Relaxed surfaces of Nb3Pd7Te2 (Immm)

Miller indices refer to the conventional cell with roughly a = 3.9 Å, b = 4.0 Å, c = 28.9 Å. A slab's termination, or an adsorbate's site, needn't be the most stable one. Unless it was free, the lattice is the bulk crystal's, which may come from another functional.

A (001) slab (Nb3Pd7Te2), relaxed in RPBE:
12
Lattice="3.8561 0 0 0 3.9509 0 0 0 26.8434" pbc="T T F"
Te 1.928 0 7.28
Pd 1.928 1.975 9.132
Nb 0 0 9.388
Pd 0 1.975 11.309
Pd 1.928 0 11.371
Pd 0 0 13.422
Nb 1.928 1.975 13.422
Pd 1.928 0 15.472
Pd 0 1.975 15.534
Nb 0 0 17.455
Pd 1.928 1.975 17.711
Te 1.928 0 19.563

A (001) slab with H added as an adsorbate (HNb6Pd14Te4), relaxed in RPBE with the first 18 atoms held:
25
Lattice="3.8561 3.9509 0 -3.8561 3.9509 0 0 0 26.8434" pbc="T T F"
Te -1.928 3.951 6.03
Te 1.928 3.951 6.03
Pd -1.928 1.975 7.882
Pd 1.928 1.975 7.882
Nb 0 0 8.138
Nb 0 3.951 8.138
Pd 0 1.975 10.059
Pd -1.928 3.951 10.121
Pd 1.928 3.951 10.121
Pd 0 5.926 10.059
Pd 0 0 12.172
Nb -1.928 1.975 12.172
Nb 1.928 1.975 12.172
Pd 0 3.951 12.172
Pd -1.928 3.951 14.222
Pd 1.928 3.951 14.222
Pd 0 1.975 14.284
Pd 0 5.926 14.284
Nb 0 4.011 16.231
Nb 0 7.841 16.231
Pd -1.928 1.975 16.514
Pd 1.928 1.975 16.514
H 0 1.975 16.602
Te -1.928 3.951 18.35
Te 1.928 3.951 18.35
